Relaxed structures: InAs0.1875P0.8125/In0.25Ga0.75As on InP(001)

Each layer is strained to the substrate's lattice, and an alloy is one quasirandom cell.

A superlattice of the two layers (As29Ga17In31P19), relaxed in r2SCAN:
96
Lattice="8.3226 0 0 0 8.3226 0 0 0 34.812" pbc="T T T"
In 8.244 0.004 0.744
In 4.236 8.316 0.74
In 4.19 4.171 0.816
In 8.291 4.16 0.786
P 2.076 4.172 2.238
As 2.083 8.316 2.221
P 6.245 4.171 2.295
P 6.235 8.313 2.299
In 2.119 2.119 3.741
In 6.203 2.088 3.733
In 2.078 6.207 3.779
In 6.242 6.234 3.773
P 4.166 2.097 5.248
As 8.318 2.094 5.249
P 4.164 6.227 5.245
P 8.317 6.226 5.248
In 4.164 4.164 6.745
In 4.196 8.322 6.696
In 8.285 8.28 6.735
In 8.321 4.2 6.783
P 2.089 4.168 8.234
P 6.233 4.167 8.229
As 2.088 8.318 8.231
P 6.233 8.317 8.227
In 2.077 2.12 9.741
In 6.244 2.085 9.694
In 2.083 6.205 9.75
In 6.239 6.237 9.702
P 4.174 2.086 11.183
P 8.309 2.093 11.197
P 4.174 6.237 11.181
P 8.309 6.229 11.196
In 4.167 4.168 12.647
In 4.193 8.316 12.637
In 8.288 -0.001 12.653
In 8.319 4.161 12.691
P 2.108 4.171 14.138
P 6.218 4.169 14.124
As 2.088 8.311 14.185
P 6.233 8.311 14.152
In 6.178 2.095 15.58
In 6.219 6.221 15.62
In 2.154 2.141 15.661
In 2.108 6.178 15.703
As 8.294 2.186 17.089
P 8.291 6.13 17.096
P 4.201 2.088 17.186
P 4.201 6.234 17.187
Ga 4.209 4.163 18.455
Ga 8.271 4.199 18.476
Ga 4.208 8.32 18.452
In 8.283 8.28 18.467
As 2.084 4.169 19.73
As 2.186 8.319 19.81
As 6.233 4.163 19.92
As 6.146 0.002 19.983
In 2.094 2.104 21.316
Ga 6.22 2.095 21.339
In 2.104 6.221 21.326
Ga 6.213 6.231 21.314
As 8.212 6.244 22.747
As 4.247 2.09 22.812
As 8.231 2.079 22.78
As 4.269 6.232 22.792
Ga 4.21 4.176 24.136
Ga 8.266 4.178 24.122
Ga 4.212 8.307 24.143
Ga 8.269 8.305 24.129
As 2.087 4.25 25.404
As 2.077 8.233 25.43
As 6.228 4.16 25.539
As 6.244 0.001 25.564
In 2.101 2.093 26.892
Ga 6.229 2.097 26.905
Ga 2.097 6.226 26.872
Ga 6.231 6.226 26.896
As 8.316 6.154 28.212
As 8.22 2.17 28.3
As 4.177 6.243 28.288
As 4.271 2.076 28.376
Ga 4.208 4.179 29.691
Ga 8.272 4.183 29.684
Ga 4.222 8.303 29.708
In 8.272 8.301 29.71
As 2.184 0.001 31.044
As 2.076 4.163 30.952
As 6.24 4.185 31.14
As 6.15 8.306 31.249
In 2.097 2.107 32.556
Ga 6.22 2.114 32.555
In 2.093 6.218 32.556
Ga 6.224 6.214 32.58
As 4.261 2.115 34.027
As 8.219 2.095 33.985
As 4.254 6.211 34.021
As 8.226 6.23 33.997
